Relaxed structures: I4/mmm Sr3Ti2O7(001) on Pnma BaCl2(001)

7 cells of Sr3Ti2O7(001) on 3 of BaCl2(001), with [2-10] along [1-10]; the film is strained by +4.8% and −0.8% in the plane and −1.0% along its normal. The learned potential PET-MAD placed the film on the substrate, for up to three pairs of terminations. DFT then relaxed up to 6 Å on each side of the interface, with the rest of the substrate held and the rest of the film rigid, and the same atoms of each slab alone.

The interface (24 Ba, 48 Cl, 98 O, 42 Sr and 28 Ti atoms), relaxed in r2SCAN+rVV10:
240
Lattice="4.7076 7.8231 0 -9.4152 7.8231 0 0 0 50.4" pbc="T T F"
Cl -5.888 7.705 6.575
Cl -1.181 7.705 6.575
Cl 3.527 7.705 6.575
Cl 1.17 2.825 7.316
Ba -3.536 5.918 7.254
Ba 1.172 5.918 7.254
Cl -3.538 10.649 7.316
Cl 1.17 10.649 7.316
Ba -3.536 13.741 7.254
Cl -5.888 4.966 8.883
Cl -1.18 4.966 8.883
Cl -5.887 12.789 8.883
Ba -1.19 1.917 9.167
Ba -5.898 9.741 9.167
Ba -1.19 9.741 9.167
Cl -8.244 7.586 9.829
Cl -3.536 7.586 9.829
Cl 1.172 7.586 9.829
Cl -3.529 3.673 11.265
Cl 1.179 3.673 11.265
Cl -3.529 11.496 11.265
Ba -5.884 5.859 11.776
Ba -1.177 5.859 11.776
Ba -5.884 13.682 11.776
Cl -1.177 1.125 12.244
Cl -5.884 8.948 12.244
Cl -1.177 8.948 12.244
Cl -3.531 6.699 13.547
Cl 1.177 6.699 13.547
Cl -3.531 14.522 13.547
Ba 1.177 1.964 14.015
Ba -3.531 9.787 14.015
Ba 1.177 9.787 14.015
Cl -1.177 4.143 14.511
Cl -5.884 11.966 14.511
Cl -1.177 11.966 14.511
Cl -5.884 8.054 15.992
Cl -1.177 8.054 15.992
Cl 3.531 8.054 15.992
Ba -3.531 5.876 16.487
Ba 1.177 5.876 16.487
Ba -3.531 13.699 16.487
Cl 1.177 2.787 16.955
Cl -3.531 10.61 16.955
Cl 1.177 10.61 16.955
Cl -5.884 5.036 18.259
Cl -1.177 5.036 18.259
Cl -5.884 12.859 18.259
Ba -1.177 1.947 18.727
Ba -5.884 9.771 18.727
Ba -1.177 9.771 18.727
Cl -8.246 7.56 19.227
Cl -3.53 7.579 19.27
Cl 1.203 7.589 19.254
Cl -3.56 3.634 20.629
Cl 1.183 3.748 20.619
Cl -3.509 11.492 20.627
Ba -1.254 5.878 21.16
Ba -5.789 13.687 21.211
Ba -5.926 5.832 21.297
Cl -5.98 8.885 21.647
Cl -1.037 1.042 21.663
Cl -1.132 8.827 21.664
Cl 1.216 6.5 23.143
Cl -3.632 6.676 23.227
Ba 1.313 9.593 23.332
Ba -3.534 9.744 23.303
Ba 1.186 2.31 23.383
Cl -3.521 14.593 23.357
Cl -1.344 3.983 23.508
Cl -1.186 11.563 23.723
Cl -5.74 11.776 23.658
O 0.854 3.19 25.946
O 1.95 9.113 25.876
O -3.395 9.958 25.926
O -4.447 4.693 26.135
Sr 1.359 6.194 26.139
O -1.297 6.971 26.093
O -6.65 8.078 26.085
Sr -2.759 12.951 26.085
O -5.296 13.681 26.112
Sr -4.021 7.217 26.213
Sr -0.017 0.49 26.273
Sr -2.049 3.992 26.285
Sr -0.753 9.502 26.309
Sr -6.025 10.594 26.345
O -0.258 5.104 27.83
O -1.655 11.31 27.837
O -0.955 2.34 27.909
Ti 0.658 3.326 27.899
Ti -4.755 4.489 27.915
O 2.406 4.575 27.92
Ti -1.342 6.722 27.933
Ti -6.736 7.835 27.947
Ti 1.978 8.967 27.95
O -4.318 11.821 27.881
Ti -5.408 13.412 27.917
O -5.664 6.255 27.966
O 3.068 7.408 27.962
O 0.431 7.932 27.977
Ti -3.388 10.049 27.967
O 1.031 10.694 27.995
O -3.613 14.642 27.994
O -2.919 5.73 28.059
O -2.268 8.527 28.056
O -4.956 9.045 28.058
O -7.683 9.593 28.091
Sr -0.011 0.55 29.912
O 0.709 3.511 29.88
Sr -2.04 3.92 29.916
O -4.658 4.595 29.911
Sr 1.329 6.125 29.893
O -1.2 6.829 29.917
Sr -4.06 7.236 29.913
O -6.633 7.942 29.931
O 2.1 9.09 29.887
Sr -0.677 9.505 29.935
O -3.276 10.255 29.891
Sr -6.086 10.607 29.939
Sr -2.705 12.869 29.891
O -5.313 13.542 29.901
O -0.934 2.352 31.823
O 2.429 4.587 31.823
O -0.282 5.134 31.826
O -2.951 5.705 31.823
O -5.662 6.251 31.826
O 3.081 7.369 31.826
O 0.411 7.94 31.823
O -2.3 8.486 31.826
O -4.969 9.058 31.823
O -7.68 9.604 31.826
O 1.063 10.722 31.826
O -1.606 11.293 31.823
O -4.317 11.839 31.826
O -3.624 14.646 31.823
Ti 0.652 3.36 31.854
Ti -4.728 4.477 31.854
Ti -1.365 6.713 31.854
Ti -6.746 7.83 31.854
Ti 1.997 8.948 31.854
Ti -3.383 10.065 31.854
Ti -5.4 13.418 31.854
Sr 0.004 0.6 33.593
Sr -2.013 3.953 33.593
Sr 1.349 6.188 33.593
Sr -4.031 7.306 33.593
Sr -0.668 9.541 33.593
Sr -6.048 10.658 33.593
Sr -2.686 12.893 33.593
O 0.736 3.473 33.79
O -4.644 4.59 33.79
O -1.281 6.825 33.79
O -6.662 7.943 33.79
O 2.081 9.06 33.79
O -3.299 10.178 33.79
O -5.317 13.531 33.79
O 0.064 0.681 36.054
O -1.954 4.034 36.054
O 1.409 6.269 36.054
O -3.972 7.387 36.054
O -0.609 9.622 36.054
O -5.989 10.739 36.054
O -2.627 12.975 36.054
Sr 0.676 3.394 36.251
Sr -4.704 4.511 36.251
Sr -1.341 6.746 36.251
Sr -6.722 7.864 36.251
Sr 2.021 8.982 36.251
Sr -3.359 10.099 36.251
Sr -5.376 13.452 36.251
Ti -0.021 0.565 37.989
O -0.953 2.341 38.018
Ti -2.039 3.918 37.989
O 2.41 4.576 38.018
O -0.261 5.147 38.022
O -2.97 5.694 38.018
Ti 1.324 6.153 37.989
O -5.641 6.265 38.022
Ti -4.056 7.27 37.989
O 3.101 7.382 38.022
O 0.392 7.929 38.018
O -2.279 8.5 38.022
O -4.988 9.047 38.018
Ti -0.694 9.505 37.989
O -7.659 9.617 38.022
Ti -6.074 10.623 37.989
O 1.084 10.735 38.022
O -1.625 11.282 38.018
O -4.296 11.852 38.022
Ti -2.711 12.858 37.989
O -3.643 14.635 38.018
O 0.087 0.713 39.936
Sr 0.644 3.332 39.923
O -1.93 4.066 39.936
Sr -4.736 4.45 39.923
O 1.432 6.301 39.936
Sr -1.374 6.685 39.923
O -3.948 7.419 39.936
Sr -6.754 7.803 39.923
Sr 1.989 8.92 39.923
O -0.585 9.654 39.936
Sr -3.391 10.038 39.923
O -5.965 10.771 39.936
O -2.603 13.007 39.936
Sr -5.409 13.391 39.923
Ti -0.022 0.558 41.916
O -0.954 2.342 41.872
Ti -2.039 3.911 41.916
O 2.408 4.577 41.872
O -0.261 5.146 41.88
O -2.972 5.695 41.872
Ti 1.323 6.146 41.916
O -5.641 6.263 41.88
Ti -4.057 7.264 41.916
O 3.102 7.381 41.88
O 0.391 7.93 41.872
O -2.279 8.499 41.88
O -4.989 9.048 41.872
Ti -0.694 9.499 41.916
O -7.659 9.616 41.88
Ti -6.074 10.617 41.916
O 1.084 10.734 41.88
O -1.627 11.283 41.872
O -4.296 11.851 41.88
Ti -2.712 12.852 41.916
O -3.644 14.636 41.872
Sr 0.639 3.326 43.592
Sr -4.741 4.444 43.592
Sr -1.378 6.679 43.592
Sr -6.758 7.797 43.592
Sr 1.984 8.914 43.592
Sr -3.396 10.032 43.592
Sr -5.413 13.384 43.592
O 0.096 0.727 43.8
O -1.922 4.08 43.8
O 1.441 6.315 43.8
O -3.94 7.433 43.8
O -0.577 9.668 43.8
O -5.957 10.786 43.8
O -2.595 13.021 43.8

The strained slab of I4/mmm Sr3Ti2O7(001) alone (98 O, 42 Sr and 28 Ti atoms), relaxed in r2SCAN+rVV10:
168
Lattice="4.7076 7.8231 0 -9.4152 7.8231 0 0 0 32" pbc="T T F"
O 0.779 3.527 7.117
O -4.601 4.645 7.117
O -1.238 6.88 7.117
O -6.618 7.998 7.117
O 2.124 9.115 7.117
O -3.256 10.233 7.117
O -5.273 13.586 7.117
Sr -0.019 0.554 7.33
Sr -2.036 3.907 7.33
Sr 1.326 6.142 7.33
Sr -4.054 7.26 7.33
Sr -0.691 9.495 7.33
Sr -6.072 10.613 7.33
Sr -2.709 12.848 7.33
O -0.921 2.362 9.042
Ti 0.663 3.37 9.005
Ti -4.717 4.488 9.005
O 2.442 4.597 9.042
O -0.267 5.147 9.048
O -2.938 5.715 9.042
O -5.647 6.265 9.048
Ti -1.354 6.723 9.005
O 3.096 7.382 9.048
Ti -6.734 7.841 9.005
O 0.424 7.95 9.042
O -2.285 8.5 9.048
Ti 2.008 8.958 9.005
O -4.956 9.068 9.042
O -7.665 9.617 9.048
Ti -3.372 10.076 9.005
O 1.078 10.735 9.048
O -1.593 11.303 9.042
O -4.302 11.853 9.048
Ti -5.389 13.428 9.005
O -3.611 14.655 9.042
Sr -0.007 0.563 10.998
O 0.768 3.512 10.982
Sr -2.024 3.916 10.998
O -4.612 4.629 10.982
Sr 1.338 6.151 10.998
O -1.25 6.864 10.982
Sr -4.042 7.269 10.998
O -6.63 7.982 10.982
O 2.113 9.1 10.982
Sr -0.679 9.504 10.998
O -3.267 10.217 10.982
Sr -6.06 10.622 10.998
Sr -2.697 12.857 10.998
O -5.285 13.57 10.982
O -0.92 2.367 12.902
Ti 0.666 3.374 12.933
Ti -4.714 4.492 12.933
O 2.443 4.602 12.902
O -0.268 5.148 12.904
O -2.937 5.72 12.902
O -5.648 6.266 12.904
Ti -1.351 6.727 12.933
O 3.095 7.384 12.904
Ti -6.731 7.845 12.933
O 0.425 7.955 12.902
O -2.285 8.501 12.904
Ti 2.011 8.962 12.933
O -4.955 9.073 12.902
O -7.666 9.619 12.904
Ti -3.369 10.08 12.933
O 1.077 10.736 12.904
O -1.592 11.308 12.902
O -4.303 11.854 12.904
Ti -5.386 13.433 12.933
O -3.61 14.661 12.902
Sr 0.018 0.615 14.671
Sr -1.999 3.968 14.671
Sr 1.364 6.203 14.671
Sr -4.017 7.32 14.671
Sr -0.654 9.556 14.671
Sr -6.034 10.673 14.671
Sr -2.672 12.908 14.671
O 0.75 3.487 14.868
O -4.63 4.605 14.868
O -1.267 6.84 14.868
O -6.647 7.958 14.868
O 2.095 9.075 14.868
O -3.285 10.193 14.868
O -5.302 13.546 14.868
O 0.078 0.696 17.133
O -1.94 4.049 17.133
O 1.423 6.284 17.133
O -3.958 7.402 17.133
O -0.595 9.637 17.133
O -5.975 10.754 17.133
O -2.612 12.989 17.133
Sr 0.69 3.408 17.329
Sr -4.69 4.526 17.329
Sr -1.327 6.761 17.329
Sr -6.707 7.879 17.329
Sr 2.035 8.996 17.329
Sr -3.345 10.114 17.329
Sr -5.362 13.467 17.329
Ti -0.007 0.58 19.068
O -0.939 2.356 19.096
Ti -2.024 3.932 19.068
O 2.424 4.591 19.096
O -0.247 5.162 19.101
O -2.956 5.709 19.096
Ti 1.338 6.168 19.068
O -5.627 6.279 19.101
Ti -4.042 7.285 19.068
O 3.116 7.397 19.101
O 0.406 7.944 19.096
O -2.265 8.515 19.101
O -4.974 9.062 19.096
Ti -0.679 9.52 19.068
O -7.645 9.632 19.101
Ti -6.06 10.638 19.068
O 1.098 10.75 19.101
O -1.611 11.297 19.096
O -4.282 11.867 19.101
Ti -2.697 12.873 19.068
O -3.629 14.649 19.096
O 0.101 0.728 21.015
Sr 0.658 3.347 21.002
O -1.916 4.081 21.015
Sr -4.722 4.465 21.002
O 1.446 6.316 21.015
Sr -1.36 6.7 21.002
O -3.934 7.433 21.015
Sr -6.74 7.817 21.002
Sr 2.003 8.935 21.002
O -0.571 9.668 21.015
Sr -3.377 10.053 21.002
O -5.951 10.786 21.015
O -2.589 13.021 21.015
Sr -5.395 13.405 21.002
Ti -0.008 0.573 22.995
O -0.94 2.357 22.951
Ti -2.025 3.926 22.995
O 2.422 4.592 22.951
O -0.247 5.161 22.959
O -2.958 5.71 22.951
Ti 1.337 6.161 22.995
O -5.627 6.278 22.959
Ti -4.043 7.279 22.995
O 3.116 7.396 22.959
O 0.405 7.945 22.951
O -2.264 8.513 22.959
O -4.975 9.063 22.951
Ti -0.68 9.514 22.995
O -7.645 9.631 22.959
Ti -6.06 10.631 22.995
O 1.098 10.748 22.959
O -1.613 11.298 22.951
O -4.282 11.866 22.959
Ti -2.698 12.867 22.995
O -3.63 14.65 22.951
Sr 0.653 3.341 24.67
Sr -4.727 4.459 24.67
Sr -1.364 6.694 24.67
Sr -6.744 7.811 24.67
Sr 1.998 8.929 24.67
Sr -3.382 10.047 24.67
Sr -5.399 13.399 24.67
O 0.11 0.742 24.878
O -1.908 4.095 24.878
O 1.455 6.33 24.878
O -3.925 7.448 24.878
O -0.563 9.683 24.878
O -5.943 10.8 24.878
O -2.58 13.036 24.878
